Relaxed structures from a DFT study of an adlayer of vtms on Cu(111)

They can include metastable forms and reference structures, such as a clean host or a free molecule. Learned potentials proposed many of the starting structures, and made any amorphous part.

A slab (C25Cu100H60Si5), relaxed in rev-vdW-DF2 with the first 50 atoms held:
190
Lattice="12.7551 0 0 -6.3776 11.0463 0 0 0 25" pbc="T T F"
Cu 1.275 0.736 6
Cu 3.826 0.736 6
Cu 6.378 0.736 6
Cu 8.929 0.736 6
Cu 11.48 0.736 6
Cu 0 2.946 6
Cu 2.551 2.946 6
Cu 5.102 2.946 6
Cu 7.653 2.946 6
Cu 10.204 2.946 6
Cu -1.276 5.155 6
Cu 1.275 5.155 6
Cu 3.826 5.155 6
Cu 6.378 5.155 6
Cu 8.929 5.155 6
Cu -2.551 7.364 6
Cu 0 7.364 6
Cu 2.551 7.364 6
Cu 5.102 7.364 6
Cu 7.653 7.364 6
Cu -3.827 9.573 6
Cu -1.276 9.573 6
Cu 1.275 9.573 6
Cu 3.826 9.573 6
Cu 6.378 9.573 6
Cu 0 0 8.083
Cu 2.551 0 8.083
Cu 5.102 0 8.083
Cu 7.653 0 8.083
Cu 10.204 0 8.083
Cu -1.276 2.209 8.083
Cu 1.276 2.209 8.083
Cu 3.826 2.209 8.083
Cu 6.378 2.209 8.083
Cu 8.929 2.209 8.083
Cu -2.551 4.418 8.083
Cu 0 4.418 8.083
Cu 2.551 4.418 8.083
Cu 5.102 4.418 8.083
Cu 7.653 4.418 8.083
Cu -3.827 6.628 8.083
Cu -1.276 6.628 8.083
Cu 1.275 6.628 8.083
Cu 3.826 6.628 8.083
Cu 6.378 6.628 8.083
Cu -5.102 8.837 8.083
Cu -2.551 8.837 8.083
Cu 0 8.837 8.083
Cu 2.551 8.837 8.083
Cu 5.102 8.837 8.083
Cu 2.546 1.479 10.14
Cu 10.199 1.48 10.137
Cu 3.818 3.687 10.145
Cu 6.369 3.689 10.146
Cu 8.929 3.686 10.14
Cu -2.56 5.892 10.136
Cu -0.003 5.891 10.149
Cu 2.546 5.891 10.147
Cu 5.097 5.895 10.148
Cu 7.645 5.894 10.149
Cu -3.833 8.098 10.147
Cu -1.281 8.101 10.146
Cu 1.271 8.103 10.148
Cu 3.823 8.099 10.148
Cu 6.372 8.098 10.148
Cu -5.112 10.312 10.136
Cu -2.555 10.312 10.144
Cu 2.548 10.308 10.146
Cu 5.098 10.314 10.141
Cu -0.003 1.508 10.191
Cu 5.106 1.474 10.162
Cu 7.639 1.473 10.157
Cu -1.254 3.676 10.192
Cu 1.25 3.674 10.193
Cu -0.003 10.32 10.165
Cu 1.282 0.723 12.182
Cu 3.816 0.74 12.2
Cu 8.919 0.734 12.181
Cu 11.464 0.739 12.179
Cu 2.56 2.942 12.199
Cu 5.092 2.961 12.21
Cu 7.645 2.961 12.185
Cu 10.188 2.952 12.197
Cu -1.308 5.193 12.184
Cu 1.271 5.18 12.195
Cu 3.822 5.165 12.209
Cu 6.366 5.165 12.217
Cu 8.914 5.163 12.205
Cu -2.568 7.369 12.21
Cu -0.01 7.376 12.217
Cu 2.543 7.372 12.214
Cu 5.092 7.368 12.22
Cu 7.639 7.367 12.221
Cu -3.838 9.57 12.189
Cu -1.284 9.574 12.197
Cu 1.269 9.573 12.215
Cu 3.817 9.571 12.206
Cu 6.362 9.57 12.194
Cu 6.363 0.743 12.278
Cu -0.008 2.945 12.511
H 9.958 0.835 14.424
H 0.972 4.703 14.446
C 0.824 3.615 14.505
H -2.675 9.667 14.461
H 7.599 1.872 14.666
H 1.731 3.036 14.707
C -0.437 3.074 14.702
H -1.268 3.797 14.712
H 1.276 0.338 14.787
H 8.349 4.279 14.769
H 6.226 10.332 14.753
H 3.334 1.55 15.082
C 6.619 1.615 15.083
H 2.112 7.893 15.098
H 5.914 2.448 15.172
C 0.372 0.053 15.348
H 5.507 5.434 15.312
H 0.739 10.654 15.397
C 6.332 0.37 15.509
C 10.193 1 15.493
H -3.387 6.368 15.472
H -1.713 8.6 15.504
C -2.417 9.448 15.514
Si -0.775 1.506 15.708
C 8.585 4.468 15.826
H 9.512 1.777 15.87
H 3.765 5.444 15.949
H 3.734 8.283 15.899
H 9.967 0.058 16.015
C 2.641 8.294 15.971
H -3.343 9.123 16.015
C 3.567 1.402 16.152
C 4.829 5.283 16.161
C 9.148 5.61 16.241
H -5.676 10.626 16.289
Si -1.67 10.966 16.335
H 4.034 2.328 16.519
H 8.319 3.663 16.521
H 2.621 1.254 16.694
H 0.9 8.723 17.029
C 1.998 8.769 17.048
C 5.268 4.932 17.378
C -0.502 2.072 17.49
H 6.354 4.799 17.485
H -1.106 7.237 17.476
H 5.074 9.882 17.589
H 0.556 2.321 17.666
H -1.097 2.97 17.717
H 2.08 4.263 17.674
H -0.738 5.543 17.858
H 9.075 0.857 18.016
Si -3.198 5.993 18.03
H 2.237 5.994 18.038
H -4.02 8.363 18.008
C -1.363 6.403 18.148
H 4.957 8.204 18.141
H 11.963 1.281 18.2
C -1.397 10.553 18.156
H -0.788 9.644 18.275
C 2.403 4.984 18.444
C 4.687 9.24 18.395
H 7.451 7.244 18.514
C -4.229 7.462 18.604
Si 2.826 9.449 18.591
H -2.366 10.367 18.647
H 5.478 0.325 18.694
H 9.686 3.598 18.797
C 8.787 0.222 18.865
H 3.944 2.185 18.899
Si 4.202 4.684 18.899
H 7.709 0.356 19.034
H 8.072 4.276 19.096
C 9.149 4.506 19.111
H -1.077 6.697 19.171
H 1.741 4.855 19.315
H 5.22 9.513 19.32
C 4.402 2.931 19.561
H 5.466 2.671 19.681
H -4.018 7.702 19.659
H 9.312 0.593 19.761
H 4.776 6.893 19.982
H 2.326 7.43 20.013
C 2.16 8.513 20.084
H 9.427 4.711 20.157
H 1.075 8.681 20.178
C 4.817 5.833 20.262
H 5.864 5.592 20.508
H 3.926 2.842 20.551
H 2.633 8.87 21.012
H 4.223 5.7 21.18

A slab (C25Cu100H60Si5), relaxed in rev-vdW-DF2 with the first 50 atoms held:
190
Lattice="12.7551 0 0 -6.3776 11.0463 0 0 0 25" pbc="T T F"
Cu 1.275 0.736 6
Cu 3.826 0.736 6
Cu 6.378 0.736 6
Cu 8.929 0.736 6
Cu 11.48 0.736 6
Cu 0 2.946 6
Cu 2.551 2.946 6
Cu 5.102 2.946 6
Cu 7.653 2.946 6
Cu 10.204 2.946 6
Cu -1.276 5.155 6
Cu 1.275 5.155 6
Cu 3.826 5.155 6
Cu 6.378 5.155 6
Cu 8.929 5.155 6
Cu -2.551 7.364 6
Cu 0 7.364 6
Cu 2.551 7.364 6
Cu 5.102 7.364 6
Cu 7.653 7.364 6
Cu -3.827 9.573 6
Cu -1.276 9.573 6
Cu 1.275 9.573 6
Cu 3.826 9.573 6
Cu 6.378 9.573 6
Cu 0 0 8.083
Cu 2.551 0 8.083
Cu 5.102 0 8.083
Cu 7.653 0 8.083
Cu 10.204 0 8.083
Cu -1.276 2.209 8.083
Cu 1.276 2.209 8.083
Cu 3.826 2.209 8.083
Cu 6.378 2.209 8.083
Cu 8.929 2.209 8.083
Cu -2.551 4.418 8.083
Cu 0 4.418 8.083
Cu 2.551 4.418 8.083
Cu 5.102 4.418 8.083
Cu 7.653 4.418 8.083
Cu -3.827 6.628 8.083
Cu -1.276 6.628 8.083
Cu 1.275 6.628 8.083
Cu 3.826 6.628 8.083
Cu 6.378 6.628 8.083
Cu -5.102 8.837 8.083
Cu -2.551 8.837 8.083
Cu 0 8.837 8.083
Cu 2.551 8.837 8.083
Cu 5.102 8.837 8.083
Cu -0.001 1.475 10.123
Cu 2.546 1.475 10.135
Cu 5.098 1.472 10.147
Cu 7.639 1.477 10.142
Cu 10.194 1.473 10.127
Cu -1.283 3.694 10.131
Cu 3.824 3.687 10.14
Cu 6.366 3.688 10.149
Cu 8.913 3.692 10.142
Cu -2.556 5.897 10.148
Cu 5.091 5.895 10.149
Cu 7.641 5.898 10.15
Cu -1.284 8.104 10.139
Cu 3.823 8.094 10.135
Cu 6.373 8.097 10.148
Cu -5.107 10.303 10.142
Cu -2.56 10.314 10.139
Cu 5.097 10.303 10.131
Cu 1.276 3.711 10.18
Cu 0.023 5.882 10.189
Cu 2.521 5.882 10.187
Cu -3.835 8.101 10.153
Cu 1.266 8.128 10.184
Cu 0.017 10.299 10.199
Cu 2.522 10.296 10.191
Cu 11.466 0.73 12.149
Cu -0.031 2.936 12.149
Cu 1.268 0.73 12.175
Cu 3.819 0.738 12.207
Cu 6.364 0.756 12.217
Cu 8.906 0.761 12.174
Cu 2.562 2.924 12.176
Cu 5.096 2.95 12.219
Cu 7.635 2.962 12.21
Cu 10.181 2.958 12.163
Cu -1.297 5.164 12.2
Cu 3.821 5.151 12.199
Cu 6.362 5.161 12.22
Cu 8.908 5.17 12.207
Cu -2.57 7.369 12.224
Cu -0.034 7.388 12.172
Cu 2.553 7.388 12.171
Cu 5.099 7.363 12.22
Cu 7.64 7.37 12.225
Cu -3.845 9.576 12.22
Cu -1.323 9.583 12.187
Cu 3.844 9.564 12.18
Cu 6.374 9.57 12.209
Cu 1.246 5.124 12.494
Cu 1.285 9.603 12.524
H 10.4 0.902 14.335
H 0.219 1.667 14.278
H 10.5 3.278 14.395
C 2.097 5.219 14.54
H 2.644 6.169 14.54
H 0.351 8.078 14.496
C 1.189 8.776 14.599
H 2.714 4.331 14.706
C 0.722 5.159 14.705
H 0.192 6.12 14.745
H -0.087 10.451 14.717
H 2.16 8.332 14.842
C 0.962 10.124 14.79
H 4.217 10.253 14.861
H 7.811 2.455 14.986
H 6.879 5.34 15.022
H 4.558 1.814 15.113
H -2.804 9.982 15.131
C 10.262 0.208 15.182
C 0.603 2.079 15.229
H 1.7 2.126 15.161
H -4.375 10.793 15.181
C -1.987 3.748 15.36
H -2.441 4.749 15.362
H 8.306 7.262 15.402
Si -0.136 3.75 15.628
Si 8.495 0.185 15.803
C -3.6 10.333 15.812
C 7.751 1.894 15.933
C 7.47 5.432 15.944
H 10.931 0.531 15.997
H 0.341 1.354 16.017
H 4.61 4.073 16.004
H 6.176 9.287 16.004
C 4.128 1.993 16.114
H 10.283 3.155 16.149
H 6.693 1.841 16.228
C 8.262 6.485 16.182
H 5.111 7.13 16.23
H -4.043 9.447 16.289
H -1.292 6.53 16.395
H -1.818 8.215 16.535
C 4.165 3.25 16.576
H 7.376 4.602 16.649
H 8.277 2.475 16.706
C 5.721 8.982 16.953
Si 3.487 0.501 17.061
C -1.724 7.267 17.086
C 5.123 7.795 17.108
H -0.715 10.33 17.22
H 2.554 5.962 17.445
H 2.774 9.506 17.449
C 0.2 4.066 17.46
C 2.237 10.462 17.52
H 3.759 3.518 17.557
H 1.269 3.937 17.683
Si -3.413 6.694 17.7
H -0.095 5.073 17.785
H 5.794 9.707 17.772
H -1.007 7.424 17.908
C -1.425 10.761 17.941
H 1.321 1.421 17.976
H 9.914 4.271 18.044
H 1.27 10.289 18.008
H -0.362 3.336 18.065
H 1.948 7.492 18.109
H 9.211 0.083 18.166
C 2.592 6.625 18.324
C 2.254 1.014 18.387
H 5.499 4.908 18.43
H -4.311 8.942 18.413
H 5.489 0.464 18.544
C 9.463 5.071 18.646
H -1.752 9.951 18.611
Si 4.367 7.137 18.69
C -4.101 7.979 18.898
H 1.999 0.147 19.017
H 8.468 4.732 18.973
H 2.69 1.779 19.05
H 2.149 6.078 19.172
C 5.325 5.612 19.257
H 7.713 7.629 19.346
H -2.674 5.201 19.549
H 6.306 5.889 19.668
H -3.383 8.158 19.715
H 3.842 9.33 19.784
H 4.771 5.08 20.046
C 4.429 8.438 20.045
H 5.464 8.758 20.247
H 4.021 8.031 20.983

A slab (C25Cu100H60Si5), relaxed in rev-vdW-DF2 with the first 50 atoms held:
190
Lattice="12.7551 0 0 -6.3776 11.0463 0 0 0 25" pbc="T T F"
Cu 1.275 0.736 6
Cu 3.826 0.736 6
Cu 6.378 0.736 6
Cu 8.929 0.736 6
Cu 11.48 0.736 6
Cu 0 2.946 6
Cu 2.551 2.946 6
Cu 5.102 2.946 6
Cu 7.653 2.946 6
Cu 10.204 2.946 6
Cu -1.276 5.155 6
Cu 1.275 5.155 6
Cu 3.826 5.155 6
Cu 6.378 5.155 6
Cu 8.929 5.155 6
Cu -2.551 7.364 6
Cu 0 7.364 6
Cu 2.551 7.364 6
Cu 5.102 7.364 6
Cu 7.653 7.364 6
Cu -3.827 9.573 6
Cu -1.276 9.573 6
Cu 1.275 9.573 6
Cu 3.826 9.573 6
Cu 6.378 9.573 6
Cu 0 0 8.083
Cu 2.551 0 8.083
Cu 5.102 0 8.083
Cu 7.653 0 8.083
Cu 10.204 0 8.083
Cu -1.276 2.209 8.083
Cu 1.276 2.209 8.083
Cu 3.826 2.209 8.083
Cu 6.378 2.209 8.083
Cu 8.929 2.209 8.083
Cu -2.551 4.418 8.083
Cu 0 4.418 8.083
Cu 2.551 4.418 8.083
Cu 5.102 4.418 8.083
Cu 7.653 4.418 8.083
Cu -3.827 6.628 8.083
Cu -1.276 6.628 8.083
Cu 1.275 6.628 8.083
Cu 3.826 6.628 8.083
Cu 6.378 6.628 8.083
Cu -5.102 8.837 8.083
Cu -2.551 8.837 8.083
Cu 0 8.837 8.083
Cu 2.551 8.837 8.083
Cu 5.102 8.837 8.083
Cu 2.55 1.475 10.143
Cu 7.646 1.478 10.149
Cu 10.199 1.479 10.141
Cu 3.822 3.686 10.148
Cu 6.37 3.687 10.147
Cu 8.926 3.688 10.148
Cu -2.563 5.898 10.14
Cu -0.006 5.897 10.146
Cu 2.555 5.894 10.137
Cu 5.103 5.895 10.147
Cu -3.833 8.105 10.15
Cu 3.826 8.103 10.145
Cu 6.375 8.1 10.149
Cu -5.107 10.311 10.143
Cu 2.548 10.311 10.146
Cu 5.102 10.312 10.14
Cu 0 1.504 10.19
Cu 5.099 1.476 10.151
Cu -1.254 3.676 10.183
Cu 1.254 3.672 10.176
Cu 7.648 5.896 10.15
Cu -1.281 8.105 10.158
Cu 1.27 8.105 10.153
Cu -2.556 10.312 10.152
Cu -0.006 10.313 10.155
Cu 1.285 0.719 12.187
Cu 3.828 0.737 12.216
Cu 6.368 0.744 12.225
Cu 8.911 0.737 12.192
Cu 11.462 0.729 12.176
Cu 2.557 2.939 12.191
Cu 5.097 2.951 12.22
Cu 7.639 2.956 12.207
Cu 10.191 2.953 12.192
Cu -1.309 5.194 12.173
Cu 1.286 5.189 12.155
Cu 3.829 5.163 12.206
Cu 6.372 5.161 12.21
Cu 8.914 5.165 12.217
Cu -2.57 7.378 12.221
Cu -0.008 7.383 12.231
Cu 2.551 7.376 12.206
Cu 5.096 7.371 12.215
Cu 7.644 7.371 12.221
Cu -3.831 9.574 12.222
Cu -1.284 9.583 12.223
Cu 1.266 9.584 12.215
Cu 3.816 9.574 12.205
Cu 6.37 9.572 12.203
Cu -0.016 2.956 12.463
C 0.905 3.411 14.432
H 1.413 4.384 14.399
H 9.395 1.146 14.507
C -0.474 3.317 14.587
H -1.024 4.272 14.578
H 5.613 10.827 14.565
H 1.554 2.563 14.675
H 6.225 5.742 14.756
H -0.377 6.358 14.823
H 3.915 1.598 14.984
H 1.42 6.762 15.049
H 2.878 9.383 14.963
H 9.169 2.806 15.122
C 9.633 1.831 15.341
C 0.378 7.016 15.269
H 0.678 0.412 15.397
H -2.433 10.264 15.438
C 12.337 0.322 15.463
Si 11.473 1.977 15.642
H 4.81 3.939 15.56
H 6.99 0.298 15.81
C 5.784 5.772 15.762
C 3.441 1.188 15.886
H 3.319 7.998 15.988
C 2.947 9.035 16.009
C 0.048 8.057 16.05
H 9.149 1.431 16.243
C 5.002 4.791 16.233
H -1.026 8.24 16.202
C -2.931 10.925 16.166
H 5.729 10.731 16.332
H 6.029 6.66 16.354
H 7.356 8.887 16.401
H 3.71 9.647 16.517
H 2.969 1.917 16.553
H -3.964 7.883 16.686
C 0.63 10.943 16.836
Si 1.293 9.186 16.892
H 7.519 3.397 17.146
H 2.014 3.925 17.125
H 1.97 5.693 17.222
C -4.638 8.622 17.151
H -0.398 10.982 17.221
C -1.066 2.658 17.386
H 7.618 0.57 17.459
H -1.609 3.611 17.474
H -0.011 2.838 17.64
H 8.374 5.618 17.599
C 2.34 4.787 17.727
Si -3.677 10.144 17.702
Si 4.214 4.797 17.935
H 0.74 0.642 18.004
C 8.119 3.6 18.038
H 7.608 8.131 17.995
H 11.264 1.963 18.129
H 4.621 2.346 18.294
C 8.602 4.817 18.319
H 4.507 7.259 18.325
H -1.599 8.938 18.447
H -1.584 6.656 18.5
C 1.6 0.323 18.606
H 8.299 2.743 18.697
H 1.835 4.719 18.705
C 1.511 8.675 18.695
H 1.82 7.623 18.781
H 2.163 1.223 18.899
C 4.708 3.258 18.905
C 4.765 6.336 18.867
C -2.305 9.651 18.893
H -0.804 5.16 19.047
H 5.854 6.322 19.025
H 5.751 3.33 19.248
H 2.288 9.296 19.17
H -1.735 10.537 19.215
H 0.582 8.803 19.27
C -1.494 5.962 19.35
H -5.166 10.911 19.53
H 4.065 3.137 19.792
H -2.729 9.18 19.794
Si 9.584 5.263 19.851
H 4.283 6.386 19.856
H -1.026 6.512 20.182
H 8.394 7.444 20.192
H 10.393 2.96 20.397
C 8.614 6.563 20.814
C 9.822 3.738 20.925
H 8.86 3.304 21.237
H 7.654 6.156 21.167
H -3.575 6.907 21.693
H 10.381 3.996 21.838

A slab (C25Cu100H60Si5), relaxed in rev-vdW-DF2 with the first 50 atoms held:
190
Lattice="12.7551 0 0 -6.3776 11.0463 0 0 0 25" pbc="T T F"
Cu 1.275 0.736 6
Cu 3.826 0.736 6
Cu 6.378 0.736 6
Cu 8.929 0.736 6
Cu 11.48 0.736 6
Cu 0 2.946 6
Cu 2.551 2.946 6
Cu 5.102 2.946 6
Cu 7.653 2.946 6
Cu 10.204 2.946 6
Cu -1.276 5.155 6
Cu 1.275 5.155 6
Cu 3.826 5.155 6
Cu 6.378 5.155 6
Cu 8.929 5.155 6
Cu -2.551 7.364 6
Cu 0 7.364 6
Cu 2.551 7.364 6
Cu 5.102 7.364 6
Cu 7.653 7.364 6
Cu -3.827 9.573 6
Cu -1.276 9.573 6
Cu 1.275 9.573 6
Cu 3.826 9.573 6
Cu 6.378 9.573 6
Cu 0 0 8.083
Cu 2.551 0 8.083
Cu 5.102 0 8.083
Cu 7.653 0 8.083
Cu 10.204 0 8.083
Cu -1.276 2.209 8.083
Cu 1.276 2.209 8.083
Cu 3.826 2.209 8.083
Cu 6.378 2.209 8.083
Cu 8.929 2.209 8.083
Cu -2.551 4.418 8.083
Cu 0 4.418 8.083
Cu 2.551 4.418 8.083
Cu 5.102 4.418 8.083
Cu 7.653 4.418 8.083
Cu -3.827 6.628 8.083
Cu -1.276 6.628 8.083
Cu 1.275 6.628 8.083
Cu 3.826 6.628 8.083
Cu 6.378 6.628 8.083
Cu -5.102 8.837 8.083
Cu -2.551 8.837 8.083
Cu 0 8.837 8.083
Cu 2.551 8.837 8.083
Cu 5.102 8.837 8.083
Cu -0.006 1.476 10.138
Cu 2.542 1.477 10.141
Cu 5.098 1.475 10.143
Cu -1.282 3.681 10.14
Cu 3.817 3.684 10.146
Cu 6.368 3.683 10.136
Cu 8.919 3.682 10.144
Cu -2.555 5.894 10.142
Cu 5.091 5.891 10.15
Cu 7.643 5.895 10.144
Cu -3.834 8.103 10.147
Cu -1.284 8.101 10.14
Cu 1.264 8.108 10.127
Cu 3.827 8.103 10.125
Cu 6.376 8.103 10.144
Cu -5.106 10.312 10.146
Cu -2.561 10.314 10.142
Cu -0.011 10.318 10.142
Cu 5.1 10.313 10.141
Cu 7.671 1.462 10.2
Cu 10.175 1.459 10.189
Cu 1.27 3.711 10.191
Cu 0.024 5.878 10.19
Cu 2.528 5.88 10.172
Cu 2.547 10.341 10.189
Cu 2.546 7.42 12.135
Cu 1.264 0.738 12.206
Cu 3.812 0.737 12.201
Cu 6.353 0.738 12.209
Cu 11.476 0.726 12.193
Cu -0.031 2.93 12.191
Cu 2.541 2.929 12.194
Cu 5.097 2.945 12.204
Cu 7.623 2.977 12.194
Cu 10.181 2.961 12.181
Cu -1.291 5.155 12.194
Cu 3.822 5.154 12.196
Cu 6.365 5.16 12.21
Cu 8.91 5.164 12.205
Cu -2.569 7.373 12.2
Cu -0.021 7.377 12.183
Cu 5.098 7.369 12.198
Cu 7.644 7.37 12.21
Cu -3.838 9.579 12.215
Cu -1.303 9.578 12.2
Cu 1.245 9.585 12.184
Cu 3.839 9.567 12.184
Cu 6.375 9.576 12.205
Cu 8.914 0.715 12.526
Cu 1.259 5.165 12.482
H 3.403 5.407 14.344
C 2.409 4.935 14.407
H 9.758 2.353 14.495
H 3.115 8.479 14.526
C 9.636 1.266 14.589
H -2.322 5.475 14.614
C 1.263 5.707 14.601
H 1.414 6.796 14.557
H -0.098 8.968 14.564
H 4.24 1.4 14.717
H -0.537 2.926 14.707
H 2.428 3.874 14.676
C 8.396 0.696 14.796
H 10.56 0.712 14.787
H 7.538 1.387 14.76
H 7.761 7.29 14.792
H -5.092 10.679 14.992
H 5.953 5.699 15.064
H -1.648 7.03 15.152
H 5.941 10.414 15.292
C -1.769 5.971 15.431
C 0.012 9.48 15.537
C 7.058 7.436 15.633
C 3.086 8.885 15.553
H -0.735 10.29 15.571
C 3.909 1.589 15.748
C -0.257 3.274 15.719
H 8.036 3.741 15.837
Si -0.118 5.145 15.755
C 6.069 6.541 15.76
H 4.082 9.303 15.762
Si 1.736 10.166 15.803
C -5.834 10.493 15.788
H 2.884 1.277 15.973
H 0.69 2.78 15.984
H 2.931 8.041 16.247
H -2.401 5.921 16.332
H -0.239 8.762 16.335
H -2.963 9.032 16.342
H 5.719 2.444 16.353
H -1.033 2.925 16.42
H 0.522 0.328 16.451
H 5.328 6.603 16.565
C 4.702 2.16 16.666
Si 7.337 8.921 16.741
C 8.337 4.028 16.853
H 8.048 5.042 17.146
C -3.604 8.989 17.238
H 9.269 2.215 17.27
C 0.516 5.731 17.441
H 0.625 6.828 17.452
C 1.837 10.705 17.611
C 9.019 3.209 17.664
H 1.501 5.296 17.671
H 7.526 0.488 17.829
H -3.307 8.106 17.824
H -3.39 9.885 17.842
H 2.856 11.021 17.882
H 1.769 2.897 18.025
H 5.169 8.778 17.999
H 4.115 4.978 18.253
H -0.177 5.46 18.252
C 6.237 8.792 18.265
H 1.561 9.858 18.262
H 2.067 1.19 18.43
Si 4.211 2.487 18.445
C 2.361 2.226 18.665
H 5.752 4.435 18.682
H 6.452 7.88 18.843
H -0.714 3.272 18.919
C 4.68 4.262 18.87
H -2.452 5.984 18.895
H 6.402 9.656 18.929
H 4.854 0.248 19.328
Si 9.596 3.63 19.398
H 6.212 1.385 19.474
H 11.272 1.788 19.516
H 8.624 5.933 19.476
C 5.122 1.288 19.573
C -1.446 2.883 19.641
C -3.128 5.499 19.615
H 2.068 2.421 19.709
H 4.477 4.493 19.927
H 4.865 1.466 20.629
H 8.372 1.791 20.581
H 7.426 3.298 20.602
H -2.79 5.769 20.628
C 8.443 2.885 20.686
H -1.063 3.088 20.652
H 8.812 3.1 21.701

A slab (C25Cu100H60Si5), relaxed in rev-vdW-DF2 with the first 50 atoms held:
190
Lattice="12.7551 0 0 -6.3776 11.0463 0 0 0 25" pbc="T T F"
Cu 1.275 0.736 6
Cu 3.826 0.736 6
Cu 6.378 0.736 6
Cu 8.929 0.736 6
Cu 11.48 0.736 6
Cu 0 2.946 6
Cu 2.551 2.946 6
Cu 5.102 2.946 6
Cu 7.653 2.946 6
Cu 10.204 2.946 6
Cu -1.276 5.155 6
Cu 1.275 5.155 6
Cu 3.826 5.155 6
Cu 6.378 5.155 6
Cu 8.929 5.155 6
Cu -2.551 7.364 6
Cu 0 7.364 6
Cu 2.551 7.364 6
Cu 5.102 7.364 6
Cu 7.653 7.364 6
Cu -3.827 9.573 6
Cu -1.276 9.573 6
Cu 1.275 9.573 6
Cu 3.826 9.573 6
Cu 6.378 9.573 6
Cu 0 0 8.083
Cu 2.551 0 8.083
Cu 5.102 0 8.083
Cu 7.653 0 8.083
Cu 10.204 0 8.083
Cu -1.276 2.209 8.083
Cu 1.276 2.209 8.083
Cu 3.826 2.209 8.083
Cu 6.378 2.209 8.083
Cu 8.929 2.209 8.083
Cu -2.551 4.418 8.083
Cu 0 4.418 8.083
Cu 2.551 4.418 8.083
Cu 5.102 4.418 8.083
Cu 7.653 4.418 8.083
Cu -3.827 6.628 8.083
Cu -1.276 6.628 8.083
Cu 1.275 6.628 8.083
Cu 3.826 6.628 8.083
Cu 6.378 6.628 8.083
Cu -5.102 8.837 8.083
Cu -2.551 8.837 8.083
Cu 0 8.837 8.083
Cu 2.551 8.837 8.083
Cu 5.102 8.837 8.083
Cu -0.001 1.474 10.149
Cu 5.095 1.477 10.149
Cu 7.646 1.48 10.144
Cu 1.267 3.686 10.146
Cu 3.821 3.685 10.146
Cu 6.377 3.685 10.149
Cu -2.558 5.889 10.145
Cu -0.002 5.892 10.142
Cu 2.548 5.893 10.147
Cu 5.097 5.892 10.149
Cu 7.643 5.893 10.141
Cu -3.833 8.102 10.145
Cu -1.279 8.104 10.147
Cu 1.272 8.101 10.147
Cu 3.82 8.099 10.147
Cu 6.371 8.101 10.146
Cu -2.556 10.311 10.148
Cu -0.003 10.313 10.146
Cu 2.548 10.314 10.141
Cu 5.094 10.311 10.14
Cu 2.545 1.474 10.156
Cu 10.2 1.504 10.192
Cu -1.302 3.671 10.186
Cu 8.947 3.671 10.196
Cu -5.108 10.315 10.153
Cu 1.274 0.736 12.238
Cu 3.82 0.738 12.212
Cu 6.36 0.736 12.206
Cu 8.902 0.735 12.183
Cu 11.484 0.719 12.181
Cu 0.002 2.94 12.194
Cu 7.636 2.947 12.215
Cu 2.542 2.953 12.206
Cu 5.092 2.951 12.207
Cu -1.276 5.185 12.178
Cu 1.273 5.162 12.205
Cu 3.817 5.162 12.21
Cu 6.362 5.16 12.216
Cu 8.897 5.188 12.186
Cu -2.56 7.373 12.205
Cu -0.007 7.373 12.213
Cu 2.539 7.369 12.215
Cu 5.089 7.367 12.211
Cu 7.636 7.375 12.211
Cu -3.833 9.574 12.204
Cu -1.286 9.578 12.209
Cu 1.262 9.573 12.204
Cu 3.814 9.57 12.195
Cu 6.37 9.569 12.205
Cu 10.187 2.947 12.507
H -1.253 4.464 14.428
C -1.648 3.44 14.488
H 6.93 1.157 14.726
H -0.897 2.668 14.694
C 9.756 3.198 14.694
H 9.109 4.089 14.693
H 2.947 10.523 14.713
H 10.909 0.268 14.755
H 3.009 3.678 14.846
H -1.406 8.629 14.872
H 4.509 6.902 14.97
H -5.751 10.239 14.959
H 2.912 0.052 15.054
H 4.476 2.722 15.144
H -2.866 6.575 15.089
H -4.05 7.899 15.067
H 1.725 7.489 15.23
C 9.976 0.124 15.326
H 6.101 7.761 15.363
C 0.883 0.074 15.561
C 2.127 0.571 15.628
C 3.636 3.236 15.64
H -0.19 9.805 15.615
C 7.269 1.615 15.671
Si 9.139 1.752 15.749
H 2.271 5.849 15.654
C -3.652 7.074 15.683
C 5.083 7.51 15.681
H 6.79 2.603 15.751
H 8.29 6.347 15.839
C -1.028 9.118 15.778
H 0.053 0.519 16.119
C 1.822 6.769 16.06
H 4.05 4.058 16.247
H 3.858 10.609 16.237
H 0.803 6.527 16.405
H 6.896 0.992 16.502
H 0.488 3.318 16.574
H 6.446 4.734 16.639
Si 2.639 2.034 16.686
C 4.568 7.908 16.852
C -1.556 8.882 16.986
Si -2.972 7.701 17.32
H 1.792 9.759 17.343
C 1.112 2.893 17.376
C 9.652 2.245 17.496
Si 2.845 7.486 17.464
H 5.217 8.509 17.508
H 10.748 2.306 17.576
H 4.591 0.872 17.718
C 6.536 4.906 17.719
H -4.675 9.475 17.712
H 9.234 3.222 17.781
H -1.568 5.678 17.774
H -1.115 9.413 17.843
H 0.488 2.205 17.968
H 1.41 3.721 18.037
H 6.58 5.958 18.015
C 3.703 1.397 18.102
C 2.044 9.051 18.147
H 9.294 1.498 18.223
H 6.504 2.884 18.228
C -2.331 6.244 18.333
C -4.303 8.615 18.289
H 3.518 5.328 18.545
H 7.598 7.959 18.516
C 6.567 3.911 18.614
H -3.151 5.551 18.577
H 3.141 0.691 18.734
H 4.043 2.231 18.734
H 1.113 8.808 18.684
C 2.998 6.241 18.874
H 2.717 9.562 18.854
H -3.907 8.991 19.246
H 2.004 5.957 19.256
H -1.877 6.578 19.279
H 3.57 6.665 19.714
Si 6.707 4.133 20.471
H 7.823 6.375 20.476
H 6.052 6.55 20.49
H 9.139 3.56 20.629
H 8.132 2.108 20.815
C 6.892 5.957 20.885
H 4.258 3.972 20.956
H 5.03 2.373 21.067
C 8.211 3.175 21.077
C 5.162 3.442 21.294
H 6.914 6.1 21.976
H 8.307 3.245 22.171
H 5.224 3.546 22.389
